Relaxed structures from a DFT study of an O vacancy near the interface of amorphous SiO2 on amorphous InGaZnO4 (model 2)

They can include metastable forms and reference structures, such as a clean host or a free molecule. Learned potentials proposed many of the starting structures, and made any amorphous part.

A reaction's end (Ga20HIn20O149Si35Zn20, charge +1), relaxed in r2SCAN:
245
Lattice="11 0 0 0 11 0 0 0 26.7144" pbc="T T T"
In 8.415 5.779 0.081
In 0.011 9.035 0.057
O 3.538 9.049 0.15
Zn 9.046 1.16 0.231
O 7.008 1.443 0.159
O 7.272 3.945 0.527
Zn 10.751 3.515 0.607
O 6.728 6.902 0.742
O 6.816 9.477 0.904
Zn 5.91 0.164 0.972
O 9.764 10.546 0.992
Ga 2.563 10.518 1.1
Zn 2.676 7.559 1.234
O 9.752 7.81 1.289
Zn 2.38 2.555 1.716
O 3.973 6.245 1.703
O 4.246 0.045 1.794
O 9.566 2.413 1.794
O 1.459 9.175 1.812
O 1.042 4.079 2.011
O 1.643 0.853 2.15
O 9.093 5.333 2.094
Zn 10.724 6.561 2.348
In 8.51 9.231 2.258
Zn 10.587 0.728 2.438
In 7.913 3.445 2.577
In 5.738 6.67 2.593
O 3.531 3.321 2.995
O 1.498 6.835 2.955
In 2.851 5.247 3.193
O 6.621 2.014 3.363
O 7.483 7.651 3.46
Ga 4.575 10.265 3.466
O 8.957 10.819 3.538
O 6.768 5.078 3.649
Ga 1.644 8.595 3.635
O 3.547 8.756 3.716
In 0.073 3.606 3.782
Ga 8.508 5.994 3.832
O 6.376 10.197 3.766
Zn 4.839 2.4 4.024
Zn 1.937 0.827 4.239
O 0.186 1.639 4.258
Ga 7.385 0.673 4.408
O 9.165 4.075 4.404
O 4.451 6.261 4.437
O 10.076 6.75 4.436
O 3.869 0.633 4.488
O 0.939 10.014 4.625
Zn 10.104 0.103 5.144
O 1.551 4.642 5.09
Zn 6.891 8.693 5.116
Ga 5.754 5.157 5.332
Ga 3.728 7.72 5.463
O 8.637 1.348 5.646
O 4.596 3.646 5.619
O 1.805 7.781 5.564
O 5.029 9.026 5.974
Ga 2.783 3.617 6.128
In 0.266 6.333 6.114
O 6.666 6.761 6.147
O 8.303 9.591 6.114
O 6.167 0.99 6.239
O 2.39 1.798 6.309
In 9.037 3.251 6.403
O 7.067 4.258 6.415
In 4.298 0.099 6.513
Ga 1.111 9.477 6.47
O 10.985 10.957 6.931
O 9.579 5.31 7.136
O 3.973 6.687 7.064
Zn 6.134 2.724 7.235
Zn 7.84 0.411 7.272
Ga 7.766 5.825 7.327
O 2.698 9.908 7.287
Ga 0.891 1.473 7.404
O 10.884 3.006 7.419
Zn 5.566 7.764 7.489
O 10.887 8.314 7.462
Ga 9.085 8.875 7.569
O 2.807 4.106 7.899
O 8.028 2.293 8.132
O 1.072 6.102 8.23
Ga 2.978 5.925 8.375
O 8.292 7.421 8.378
O 4.439 0.659 8.607
Zn 10.982 4.507 8.639
Zn 3.331 2.476 8.841
O 8.37 10.154 8.785
O 5.424 3.123 8.992
O 1.657 1.411 9.086
O 7.178 5.315 9.076
O 5.419 8.751 9.053
Ga 0.63 7.793 9.249
In 3.563 9.756 9.183
O 2.549 7.79 9.597
Ga 8.591 2.727 9.805
Ga 8.707 6.203 9.839
Ga 5.666 4.682 9.932
O 4.13 5.742 9.881
O 0.401 9.538 10.036
Zn 9.798 10.618 10.046
O 9.948 1.536 10.152
O 9.477 4.412 10.164
In 7.059 9.056 10.229
In 5.351 1.458 10.402
O 10.371 7 10.383
Ga 0.682 2.001 10.496
O 3.687 2.65 10.818
O 1.039 3.821 10.825
O 7.377 2.218 11.135
Ga 3.565 7.13 11.133
O 3.402 10.576 11.08
O 7.83 7.201 11.161
O 6.06 10.685 11.265
Ga 2.746 3.931 11.619
O 8.692 9.773 11.576
In 1.484 10.074 11.712
O 6.047 4.726 11.776
O 5.155 7.955 11.844
Zn 10.616 4.703 11.886
O 0.85 1.059 12.055
O 2.912 5.7 12.255
In 9.599 7.938 12.278
O 2.604 8.276 12.361
In 7.564 0.445 12.453
In 6.467 6.554 12.638
Zn 7.193 3.504 12.801
In 4.311 9.727 12.768
O 10.666 6.231 13.079
Zn 1.4 7.013 13.2
O 0.218 9.049 13.288
O 2.619 3.379 13.382
O 6.138 1.967 13.458
O 10.401 3.347 13.537
O 8.086 7.287 13.83
O 2.308 10.569 13.83
In 1.065 1.983 13.853
O 8.834 0.76 13.959
O 5.606 10.564 14.128
In 3.415 5.033 14.269
Si 9.061 3.72 14.381
O 5.228 6.183 14.376
Si 1.034 9.839 14.486
Si 5.585 1.087 14.705
H 10.242 5.697 14.785
O 0.041 0.014 15.039
O 2.099 6.437 15.112
O 8.911 9.352 15.097
O 4.101 1.537 15.189
Si 9.406 10.884 15.156
Si 8.076 8.001 15.286
O 9.805 5.099 15.469
O 3.958 8.209 15.539
O 1.619 2.492 15.713
O 8.654 2.9 15.707
Si 5.231 7.214 15.662
O 6.526 8.147 15.725
O 1.362 8.858 15.72
O 6.539 1.281 16.014
Si 2.469 7.735 16.035
Si 3.142 2.405 16.137
O 3.869 3.97 16.16
O 8.776 7.183 16.484
O 8.983 0.467 16.599
Si 7.973 1.723 16.601
O 5.062 6.22 16.926
Si 9.387 5.806 17.016
Si 4.654 4.735 17.421
O 2.554 7.516 17.613
O 3.161 1.911 17.656
O 5.954 3.909 17.812
O 8.342 4.865 17.759
O 7.892 2.281 18.11
O 10.564 6.152 18.056
O 0.748 0.747 18.393
Si 7.408 3.763 18.51
O 3.656 4.801 18.656
Si 2.016 1.735 18.78
O 1.399 3.157 19.231
Si 2.571 7.905 19.187
O 9.872 9.742 19.237
O 2.992 9.435 19.456
Si 10.859 0.016 19.556
Si 10.841 6.519 19.649
O 1.109 7.505 19.725
O 2.892 1.059 19.963
O 3.633 7.019 19.998
O 7.383 3.941 20.1
Si 3.785 5.43 20.157
O 9.932 1.104 20.34
O 0.096 5.111 20.417
O 9.655 7.384 20.352
Si 2.564 10.584 20.533
Si 1.236 3.963 20.629
Si 9.28 8.955 20.579
O 0.966 10.478 20.622
O 5.237 5.223 20.754
O 2.618 4.728 21.013
O 7.693 9.018 20.952
Si 6.504 4.462 21.374
Si 9.402 0.555 21.784
O 0.957 2.85 21.762
O 9.825 9.937 21.81
O 7.78 0.51 21.871
O 3.201 10.47 21.981
O 5.922 3.233 22.24
O 7.354 5.493 22.243
Si 7.244 9.989 22.211
O 5.653 9.858 22.307
O 10.048 1.477 22.936
Si 4.415 10.604 23.018
Si 0.461 2.248 23.174
O 4.899 1.102 23.363
O 9.633 4.986 23.389
O 8.841 7.405 23.359
Si 8.277 5.883 23.514
Si 5.342 2.626 23.606
O 7.85 9.721 23.699
O 1.398 1.213 24.02
O 3.99 3.368 24.171
O 0.475 3.472 24.212
O 0.955 6 24.278
Si 8.886 8.665 24.379
O 3.908 9.923 24.381
Si 10.789 4.89 24.491
O 6.492 2.808 24.747
O 3.224 7.358 24.801
O 10.32 9.181 24.835
O 7.569 5.634 24.914
Si 2.07 6.375 25.391
Si 4.014 8.661 25.375
O 5.596 8.319 25.453
Si 1.23 1.269 25.65
Si 3.493 3.527 25.703
O 8.176 8.176 25.785
O 2.78 4.962 25.905
O 10.245 4.904 26.041
O 10.812 1.835 26.196
O 2.408 2.365 26.24
O 1.556 10.809 26.259
Si 6.396 2.902 26.369
Si 6.754 8.247 26.546
O 1.315 7.144 26.598
O 4.789 3.18 26.661

A reaction's end (Ga20HIn20O149Si35Zn20, charge +1), relaxed in r2SCAN:
245
Lattice="11 0 0 0 11 0 0 0 26.7144" pbc="T T T"
In 0.006 9.029 0.034
In 8.44 5.802 0.098
O 3.538 9.036 0.147
Zn 9.037 1.155 0.224
O 7.002 1.462 0.17
O 7.255 3.968 0.544
Zn 10.752 3.503 0.597
O 6.739 6.917 0.743
O 6.801 9.485 0.896
Zn 5.898 0.17 0.951
O 9.757 10.534 0.976
Ga 2.558 10.506 1.088
Zn 2.676 7.55 1.226
O 9.741 7.787 1.256
Zn 2.374 2.536 1.714
O 3.972 6.23 1.69
O 4.239 0.045 1.782
O 9.569 2.406 1.792
O 1.452 9.165 1.804
O 1.044 4.071 2.005
O 1.636 0.835 2.145
O 9.108 5.325 2.093
In 8.505 9.218 2.233
Zn 10.733 6.562 2.328
Zn 10.585 0.711 2.423
In 7.911 3.441 2.564
In 5.736 6.665 2.577
O 3.511 3.296 3.011
O 1.501 6.829 2.953
In 2.845 5.231 3.172
O 6.624 2.005 3.352
O 7.484 7.647 3.445
Ga 4.577 10.258 3.448
O 8.961 10.801 3.521
O 6.767 5.075 3.633
Ga 1.655 8.593 3.621
O 3.559 8.743 3.697
In 0.064 3.589 3.765
Ga 8.511 5.994 3.815
O 6.375 10.186 3.76
Zn 4.843 2.381 4.013
Zn 1.937 0.822 4.227
O 0.18 1.626 4.249
Ga 7.394 0.657 4.379
O 9.159 4.074 4.386
O 4.441 6.246 4.425
O 10.078 6.764 4.408
O 3.871 0.619 4.477
O 0.946 10.008 4.615
Zn 10.103 0.094 5.132
O 1.552 4.631 5.073
Zn 6.894 8.687 5.104
Ga 5.749 5.147 5.308
Ga 3.74 7.707 5.453
O 8.626 1.333 5.626
O 4.604 3.63 5.608
O 1.823 7.785 5.553
O 5.025 9.021 5.969
Ga 2.784 3.591 6.097
In 0.29 6.336 6.057
O 6.657 6.765 6.107
O 8.304 9.598 6.098
O 6.156 0.992 6.241
O 2.389 1.775 6.289
In 9.012 3.237 6.368
O 7.063 4.258 6.401
In 4.295 0.094 6.505
Ga 1.123 9.48 6.455
O 10.981 10.948 6.922
O 9.575 5.324 7.063
O 3.987 6.681 7.069
Zn 6.12 2.729 7.225
Zn 7.825 0.41 7.259
O 10.881 2.997 7.329
Ga 7.763 5.838 7.276
O 2.696 9.913 7.297
Ga 0.887 1.468 7.388
Zn 5.576 7.764 7.482
O 10.905 8.323 7.453
Ga 9.106 8.9 7.55
O 2.826 4.068 7.87
O 8.026 2.285 8.124
O 1.105 6.099 8.175
O 8.292 7.439 8.32
Ga 2.995 5.873 8.352
Zn 10.934 4.53 8.485
O 4.442 0.67 8.607
Zn 3.328 2.453 8.841
O 8.383 10.163 8.778
O 5.455 3.136 8.997
O 7.11 5.391 9.027
O 5.431 8.776 9.033
O 1.634 1.425 9.078
Ga 0.655 7.798 9.209
In 3.571 9.766 9.186
O 2.547 7.81 9.63
Ga 8.593 2.719 9.801
Ga 8.658 6.223 9.771
Ga 5.67 4.693 9.946
O 4.087 5.698 9.903
O 9.467 4.429 10.003
O 9.969 1.558 10.145
O 0.342 9.483 10.108
Zn 9.795 10.646 10.054
In 7.066 9.071 10.216
O 10.392 6.91 10.267
In 5.392 1.484 10.383
Ga 0.693 2.053 10.503
O 3.701 2.641 10.81
O 1.107 3.868 10.777
O 7.873 7.227 11.136
O 3.374 10.591 11.075
O 7.407 2.207 11.169
Ga 3.558 7.134 11.152
O 6.042 10.69 11.262
Zn 10.832 5.184 11.382
Ga 2.804 3.971 11.596
O 8.673 9.804 11.575
In 1.47 10.095 11.739
O 6.118 4.721 11.776
O 5.191 7.922 11.792
O 0.86 1.107 12.055
O 2.931 5.726 12.281
In 9.614 7.997 12.284
O 2.652 8.331 12.428
In 7.526 0.434 12.509
In 6.529 6.553 12.644
In 4.378 9.709 12.683
Zn 7.305 3.546 12.889
O 10.761 6.327 12.87
O 2.725 3.382 13.349
Zn 1.449 7.044 13.298
O 0.215 9.129 13.315
O 6.26 1.956 13.581
H 9.785 1.93 13.815
O 8.132 7.351 13.809
In 1.389 1.838 13.898
O 2.227 10.715 13.896
O 8.876 0.577 14.003
O 10.284 2.78 14.003
O 5.591 10.557 14.082
In 3.477 5.022 14.293
O 5.27 6.207 14.372
Si 1.009 9.871 14.552
Si 9.075 3.763 14.696
Si 5.587 1.044 14.752
O 2.179 6.428 15.13
O 4.103 1.558 15.175
O 0.036 10.976 15.231
Si 8.13 7.906 15.341
O 9.021 9.241 15.318
Si 9.414 10.801 15.301
O 4.008 8.23 15.553
O 1.721 2.598 15.729
O 9.859 4.826 15.688
Si 5.284 7.239 15.663
O 6.573 8.175 15.702
O 1.421 8.834 15.702
O 8.236 2.866 15.757
O 6.424 1.047 16.147
Si 2.532 7.732 16.054
Si 3.225 2.452 16.192
O 3.993 3.982 16.187
O 8.656 6.925 16.486
O 8.933 0.475 16.675
Si 7.817 1.638 16.715
O 5.128 6.253 16.933
Si 9.438 5.63 17.055
Si 4.732 4.78 17.459
O 2.607 7.531 17.631
O 3.224 1.921 17.694
O 6.018 3.971 17.901
O 8.49 4.74 18.003
O 10.599 6.179 18.049
O 7.767 2.167 18.233
O 0.787 0.765 18.396
Si 7.441 3.697 18.632
O 3.682 4.85 18.652
Si 2.051 1.753 18.798
O 1.43 3.176 19.235
Si 2.592 7.923 19.206
O 9.893 9.763 19.222
Si 10.881 0.034 19.548
O 3.013 9.455 19.469
Si 10.857 6.538 19.631
O 1.124 7.532 19.724
O 2.91 1.077 19.992
O 3.645 7.043 20.035
O 7.385 3.839 20.225
Si 3.805 5.452 20.166
O 9.951 1.125 20.327
O 9.674 7.404 20.347
O 0.125 5.137 20.422
Si 2.575 10.598 20.545
Si 1.257 3.986 20.63
Si 9.293 8.971 20.56
O 0.978 10.494 20.624
O 5.263 5.236 20.745
O 7.702 9.039 20.929
O 2.647 4.734 21.019
Si 6.481 4.446 21.424
Si 9.409 0.573 21.765
O 0.972 2.87 21.764
O 9.829 9.956 21.795
O 7.786 0.532 21.851
O 3.199 10.481 21.999
Si 7.251 10.01 22.187
O 5.84 3.241 22.276
O 7.315 5.484 22.299
O 5.659 9.88 22.293
O 10.056 1.488 22.924
Si 4.419 10.6 23.028
Si 0.468 2.255 23.166
O 4.894 1.087 23.425
O 9.619 4.987 23.402
O 8.829 7.409 23.359
Si 8.268 5.89 23.537
Si 5.304 2.622 23.645
O 7.854 9.739 23.677
O 1.4 1.218 24.019
O 3.947 3.354 24.205
O 0.471 3.469 24.218
O 0.948 5.997 24.278
Si 8.882 8.681 24.362
O 3.905 9.894 24.376
Si 10.783 4.887 24.493
O 6.464 2.837 24.77
O 3.223 7.332 24.811
O 10.323 9.187 24.813
O 7.579 5.657 24.949
Si 2.057 6.365 25.396
O 5.593 8.3 25.447
Si 4.012 8.64 25.373
Si 1.219 1.258 25.645
Si 3.467 3.521 25.736
O 8.175 8.216 25.777
O 2.748 4.953 25.936
O 10.252 4.901 26.047
O 10.8 1.821 26.191
O 2.389 2.352 26.265
O 1.548 10.797 26.25
Si 6.379 2.923 26.39
Si 6.754 8.254 26.535
O 1.304 7.144 26.598
O 4.768 3.183 26.692

A reaction's end (Ga20HIn20O149Si35Zn20, charge +1), relaxed in r2SCAN:
245
Lattice="11 0 0 0 11 0 0 0 26.7144" pbc="T T T"
In 10.978 9.024 0.048
In 8.397 5.784 0.077
Zn 9.015 1.159 0.221
O 6.981 1.454 0.163
O 3.527 9.036 0.155
O 7.242 3.952 0.539
Zn 10.727 3.511 0.588
O 6.704 6.899 0.736
Zn 5.875 0.16 0.94
O 6.777 9.475 0.894
O 9.722 10.54 0.975
Ga 2.533 10.5 1.078
Zn 2.65 7.55 1.225
O 9.718 7.806 1.285
Zn 2.353 2.536 1.686
O 3.943 6.224 1.673
O 4.208 0.062 1.768
O 9.557 2.413 1.808
O 1.426 9.168 1.801
O 1.024 4.069 1.986
O 1.593 0.838 2.124
O 9.076 5.323 2.087
In 8.474 9.229 2.246
Zn 10.694 6.552 2.332
Zn 10.546 0.707 2.426
In 7.884 3.435 2.571
In 5.703 6.655 2.57
O 1.469 6.82 2.929
O 3.487 3.293 2.983
In 2.814 5.224 3.151
O 6.595 2.008 3.365
O 7.448 7.641 3.437
Ga 4.546 10.258 3.424
O 8.934 10.817 3.529
O 6.741 5.069 3.621
Ga 1.609 8.575 3.618
In 0.028 3.581 3.732
O 3.515 8.754 3.692
O 6.344 10.194 3.735
Ga 8.477 5.988 3.814
Zn 4.808 2.388 4.003
Zn 1.907 0.78 4.157
O 0.197 1.638 4.288
Ga 7.355 0.66 4.406
O 9.138 4.064 4.392
O 4.412 6.244 4.404
O 10.038 6.754 4.416
O 3.817 0.618 4.463
O 0.889 9.999 4.597
O 1.504 4.633 5.044
Zn 10.091 0.105 5.138
Zn 6.867 8.675 5.078
Ga 5.725 5.138 5.297
Ga 3.699 7.701 5.436
O 1.773 7.768 5.524
O 8.621 1.328 5.64
O 4.561 3.647 5.58
O 5.022 8.995 5.932
Ga 2.75 3.657 6.081
In 0.234 6.323 6.075
O 6.633 6.716 6.11
O 8.27 9.565 6.084
O 6.152 0.953 6.207
In 4.293 0.022 6.448
O 2.466 1.831 6.437
In 9.022 3.229 6.387
O 7.037 4.212 6.372
Ga 1.065 9.468 6.437
O 10.995 10.976 6.93
O 3.951 6.706 7.044
O 9.542 5.292 7.108
Zn 6.123 2.689 7.204
O 2.672 9.854 7.23
Zn 7.834 0.385 7.262
Ga 7.719 5.769 7.301
Ga 0.894 1.482 7.42
O 10.861 2.991 7.421
O 10.833 8.318 7.412
Zn 5.571 7.747 7.463
Ga 9.013 8.812 7.543
O 2.757 4.155 7.85
O 7.999 2.279 8.12
O 1.029 6.113 8.165
O 8.17 7.376 8.339
Ga 2.941 5.957 8.355
O 4.375 0.568 8.516
Zn 3.343 2.418 8.536
Zn 10.927 4.535 8.589
O 8.364 10.124 8.752
O 5.251 3.054 8.905
O 7.177 5.179 9.044
O 5.416 8.77 9.01
O 1.69 1.492 9.121
In 3.501 9.656 9.132
Ga 0.612 7.806 9.188
O 2.536 7.722 9.55
Ga 8.536 2.728 9.805
O 4.119 5.72 9.834
Ga 8.666 6.16 9.818
Ga 5.605 4.613 9.874
O 0.495 9.58 9.979
Zn 9.833 10.592 9.969
O 9.907 1.534 10.195
O 9.506 4.384 10.162
O 10.285 7.078 10.224
In 7.049 9.007 10.233
In 5.213 1.234 10.298
Ga 0.645 2.02 10.512
O 1.144 3.787 10.883
O 7.217 2.128 11.008
O 3.467 10.629 10.995
Ga 3.612 7.077 11.127
O 7.836 7.181 11.136
O 4.257 2.851 11.284
O 6.083 10.61 11.33
O 8.746 9.771 11.484
Ga 2.817 3.889 11.706
O 6.157 4.846 11.68
In 1.536 10.113 11.701
O 5.202 7.927 11.796
Zn 10.663 4.665 11.918
O 0.911 1.099 12.067
In 9.647 7.958 12.204
O 3.028 5.676 12.289
O 2.658 8.29 12.266
In 7.667 0.48 12.368
Zn 5.959 3.16 12.405
In 6.539 6.599 12.691
In 4.37 9.708 12.72
O 10.765 6.303 12.841
Zn 1.434 7.085 13.22
O 0.307 9.045 13.301
O 2.599 3.409 13.475
O 6.232 1.771 13.565
O 10.405 3.423 13.636
O 8.14 7.499 13.772
O 2.414 10.549 13.753
O 8.933 0.59 13.882
In 1.014 2.023 13.899
H 8.502 4.953 14.065
O 5.543 10.409 14.239
In 3.418 5.084 14.34
O 5.296 6.201 14.402
Si 1.147 9.863 14.469
Si 5.609 0.915 14.812
Si 9.394 4.008 14.781
O 0.155 0.05 14.994
O 2.158 6.54 15.107
Si 9.516 10.87 15.162
O 4.162 1.503 15.259
Si 8.23 7.966 15.33
O 9.076 9.331 15.346
O 8.374 2.941 15.451
Si 5.346 7.199 15.727
O 4.081 8.208 15.65
O 1.509 8.96 15.746
O 1.654 2.429 15.754
O 6.683 8.062 15.826
O 10.16 4.727 16.036
O 6.598 1.097 16.091
Si 2.56 7.793 16.086
Si 3.177 2.385 16.169
O 3.904 3.955 16.171
O 8.952 6.963 16.338
O 9.158 0.646 16.523
Si 8.005 1.774 16.521
O 5.127 6.175 16.956
Si 9.524 5.71 17.17
Si 4.694 4.701 17.448
O 3.187 1.951 17.708
O 2.55 7.545 17.663
O 5.973 3.857 17.863
O 8.006 2.354 18.025
O 8.323 4.991 17.979
O 10.59 6.24 18.25
O 0.754 0.8 18.429
Si 7.444 3.766 18.552
O 3.666 4.807 18.658
Si 2.024 1.785 18.818
Si 2.611 7.934 19.238
O 1.408 3.208 19.278
O 9.873 9.781 19.286
O 3.026 9.47 19.496
Si 10.86 0.063 19.583
Si 10.896 6.582 19.81
O 1.182 7.55 19.861
O 2.89 1.099 20.005
O 3.702 7.037 20
Si 3.834 5.445 20.15
O 7.386 3.79 20.159
O 9.93 1.151 20.368
O 9.727 7.454 20.525
O 0.156 5.165 20.57
Si 9.303 9.013 20.647
O 0.967 10.509 20.641
Si 2.564 10.618 20.556
Si 1.288 4.004 20.686
O 5.302 5.221 20.701
O 2.691 4.746 21.043
O 7.707 9.07 20.985
Si 6.509 4.413 21.376
Si 9.389 0.62 21.812
O 1.017 2.87 21.805
O 7.766 0.561 21.914
O 9.826 10.012 21.87
O 3.182 10.498 22.013
O 7.356 5.446 22.249
Si 7.236 10.033 22.235
O 5.852 3.233 22.256
O 5.644 9.893 22.323
O 10.032 1.556 22.956
Si 4.399 10.616 23.043
Si 0.468 2.277 23.193
O 4.874 1.104 23.431
O 9.622 4.987 23.403
O 8.794 7.404 23.364
Si 8.258 5.872 23.517
Si 5.301 2.636 23.629
O 7.83 9.741 23.725
O 1.38 1.214 24.03
O 3.946 3.376 24.19
O 0.486 3.488 24.25
O 0.936 6.016 24.274
Si 8.86 8.665 24.379
O 3.887 9.915 24.395
Si 10.779 4.901 24.499
O 6.458 2.837 24.76
O 3.211 7.344 24.809
O 10.302 9.165 24.828
O 7.55 5.627 24.919
Si 2.046 6.375 25.393
O 5.578 8.306 25.443
Si 3.998 8.649 25.376
Si 1.201 1.259 25.652
Si 3.455 3.528 25.72
O 8.159 8.176 25.792
O 2.734 4.958 25.926
O 10.232 4.919 26.05
O 10.782 1.824 26.199
O 1.524 10.794 26.249
O 2.379 2.353 26.257
Si 6.363 2.915 26.378
Si 6.731 8.242 26.538
O 1.287 7.149 26.594
O 4.754 3.184 26.678

A reaction's end (Ga20HIn20O149Si35Zn20, charge +1), relaxed in r2SCAN:
245
Lattice="11 0 0 0 11 0 0 0 26.7144" pbc="T T T"
In 8.404 5.766 0.078
In -0.001 9.032 0.057
O 3.53 9.044 0.149
Zn 9.033 1.16 0.236
O 6.996 1.44 0.171
O 7.257 3.94 0.538
Zn 10.747 3.509 0.609
O 6.722 6.892 0.746
O 6.808 9.467 0.904
Zn 5.895 0.147 0.957
O 9.754 10.546 0.994
Ga 2.553 10.513 1.099
Zn 2.669 7.558 1.235
O 9.747 7.815 1.3
Zn 2.37 2.553 1.724
O 3.968 6.246 1.71
O 4.237 0.041 1.792
O 9.563 2.414 1.802
O 1.453 9.171 1.816
O 1.036 4.081 2.014
O 9.087 5.335 2.098
O 1.634 0.848 2.153
Zn 10.721 6.559 2.345
In 8.502 9.234 2.262
Zn 10.579 0.726 2.44
In 7.912 3.449 2.585
In 5.736 6.669 2.597
O 3.509 3.317 3.018
O 1.491 6.834 2.965
In 2.845 5.25 3.197
O 6.619 2.025 3.376
O 7.478 7.654 3.465
Ga 4.573 10.267 3.464
O 8.951 10.823 3.543
Ga 1.635 8.595 3.637
O 6.768 5.083 3.659
O 3.54 8.76 3.723
In 0.069 3.606 3.784
Ga 8.508 6 3.836
O 6.373 10.201 3.768
Zn 4.837 2.407 4.029
Zn 1.934 0.826 4.234
O 0.186 1.641 4.267
Ga 7.382 0.679 4.413
O 9.165 4.081 4.412
O 4.451 6.264 4.442
O 10.07 6.758 4.449
O 3.867 0.637 4.484
O 0.933 10.014 4.628
Zn 10.101 0.104 5.146
O 1.544 4.648 5.098
Zn 6.892 8.698 5.119
Ga 5.757 5.166 5.343
Ga 3.726 7.726 5.461
O 4.6 3.653 5.631
O 1.8 7.784 5.574
O 8.639 1.354 5.651
O 5.028 9.031 5.976
Ga 2.782 3.624 6.126
In 0.264 6.334 6.123
O 8.308 9.592 6.118
O 6.171 0.996 6.233
O 6.669 6.771 6.163
O 2.394 1.806 6.308
In 9.041 3.256 6.41
O 7.071 4.268 6.426
In 4.301 0.108 6.504
Ga 1.11 9.478 6.471
O 10.982 10.958 6.935
O 3.971 6.692 7.061
Zn 6.131 2.732 7.236
O 9.587 5.308 7.151
Zn 7.84 0.415 7.272
Ga 7.774 5.833 7.338
O 2.697 9.926 7.28
Ga 0.896 1.472 7.396
O 10.886 3.002 7.433
Zn 5.56 7.773 7.492
O 10.898 8.328 7.49
Ga 9.094 8.886 7.575
O 2.792 4.114 7.899
O 8.022 2.297 8.135
O 1.072 6.113 8.255
Ga 2.977 5.934 8.372
O 8.32 7.424 8.386
O 4.449 0.682 8.595
Zn 0.014 4.497 8.653
Zn 3.334 2.486 8.831
O 8.368 10.163 8.786
O 5.427 3.142 8.995
O 1.669 1.391 9.078
O 7.188 5.333 9.088
O 5.411 8.769 9.051
In 3.558 9.787 9.173
Ga 0.641 7.808 9.273
O 2.56 7.816 9.59
Ga 8.57 2.732 9.81
Ga 5.68 4.692 9.945
O 4.143 5.756 9.867
Ga 8.724 6.219 9.851
Zn 9.794 10.648 10.041
O 9.95 1.562 10.149
O 0.385 9.544 10.095
O 9.462 4.419 10.178
In 7.045 9.075 10.233
In 5.339 1.485 10.408
O 10.39 7.017 10.433
Ga 0.697 1.995 10.479
O 3.671 2.683 10.812
O 1.026 3.827 10.785
O 7.367 2.241 11.149
Ga 3.618 7.149 11.106
O 3.418 10.638 11.06
O 7.853 7.233 11.161
O 6.053 10.709 11.269
Ga 2.724 3.967 11.604
O 8.675 9.827 11.564
In 1.517 10.121 11.727
O 6.053 4.737 11.784
O 5.219 7.957 11.823
Zn 10.532 4.517 11.888
O 0.835 1.089 12.061
O 2.909 5.74 12.238
In 9.598 8.036 12.239
O 2.682 8.332 12.316
In 7.543 0.493 12.471
In 6.523 6.549 12.655
In 4.37 9.75 12.713
Zn 7.225 3.564 12.886
O 10.758 6.2 12.996
Zn 1.52 7.088 13.205
O 0.268 8.967 13.311
O 2.558 3.42 13.363
O 6.163 2.002 13.498
O 10.355 3.382 13.563
O 8.199 7.265 13.812
O 2.294 10.575 13.812
In 1.016 2.01 13.87
H 10.486 5.969 13.907
O 8.836 0.67 13.963
O 5.605 10.589 14.107
In 3.429 5.026 14.261
O 5.226 6.183 14.35
Si 9.087 3.84 14.535
Si 1.047 9.835 14.502
Si 5.578 1.099 14.717
O 0.041 0.001 15.039
O 2.118 6.47 15.073
O 8.999 9.278 15.143
O 4.086 1.558 15.167
Si 9.406 10.836 15.181
Si 8.127 7.944 15.297
O 9.738 5.039 15.54
Si 5.258 7.208 15.644
O 6.55 8.145 15.615
O 3.987 8.207 15.557
O 1.613 2.509 15.714
O 8.606 2.81 15.681
O 1.404 8.882 15.747
Si 2.496 7.74 16.045
O 6.501 1.229 16.051
Si 3.136 2.416 16.136
O 3.87 3.978 16.156
O 8.69 7.112 16.54
O 8.956 0.411 16.617
Si 7.946 1.673 16.618
O 5.121 6.204 16.904
Si 9.364 5.72 17.003
Si 4.673 4.734 17.419
O 3.156 1.906 17.648
O 2.578 7.48 17.613
O 5.939 3.87 17.831
O 8.332 4.83 17.853
O 10.545 6.119 18.044
O 7.87 2.23 18.126
O 0.743 0.736 18.388
Si 7.395 3.713 18.54
O 3.657 4.829 18.639
Si 2.011 1.724 18.775
O 1.396 3.145 19.229
Si 2.558 7.888 19.187
O 9.866 9.733 19.233
O 2.979 9.421 19.444
Si 10.853 0.005 19.552
Si 10.821 6.5 19.621
O 1.087 7.496 19.695
O 2.892 1.044 19.952
O 3.61 7.015 20.025
O 7.35 3.854 20.136
Si 3.782 5.425 20.154
O 9.93 1.094 20.34
O 9.647 7.37 20.345
O 0.1 5.106 20.417
Si 2.559 10.57 20.522
Si 1.233 3.955 20.624
Si 9.274 8.939 20.572
O 0.962 10.47 20.619
O 5.239 5.218 20.741
O 2.626 4.702 21.006
O 7.687 9.008 20.951
Si 6.481 4.433 21.383
Si 9.4 0.541 21.782
O 0.954 2.843 21.764
O 9.819 9.923 21.806
O 7.778 0.5 21.875
O 3.198 10.459 21.971
O 7.341 5.461 22.248
Si 7.241 9.979 22.21
O 5.869 3.227 22.258
O 5.65 9.853 22.309
O 10.049 1.461 22.936
Si 4.405 10.589 23.017
Si 0.458 2.238 23.173
O 4.877 1.084 23.387
O 9.621 4.97 23.394
O 8.825 7.385 23.36
Si 8.263 5.863 23.514
Si 5.311 2.611 23.625
O 7.845 9.707 23.7
O 1.394 1.207 24.027
O 3.959 3.351 24.193
O 0.468 3.46 24.216
O 0.944 5.989 24.287
Si 8.877 8.648 24.376
O 3.891 9.896 24.371
Si 10.779 4.877 24.493
O 6.464 2.801 24.761
O 3.218 7.335 24.816
O 10.313 9.16 24.834
O 7.555 5.617 24.916
Si 2.056 6.362 25.403
Si 4.005 8.646 25.376
O 5.588 8.309 25.458
Si 1.215 1.26 25.654
Si 3.472 3.516 25.724
O 8.17 8.161 25.787
O 2.758 4.949 25.929
O 10.235 4.894 26.045
O 10.797 1.828 26.2
O 2.39 2.353 26.26
O 1.539 10.8 26.264
Si 6.378 2.897 26.382
Si 6.749 8.235 26.547
O 1.302 7.137 26.608
O 4.771 3.173 26.682
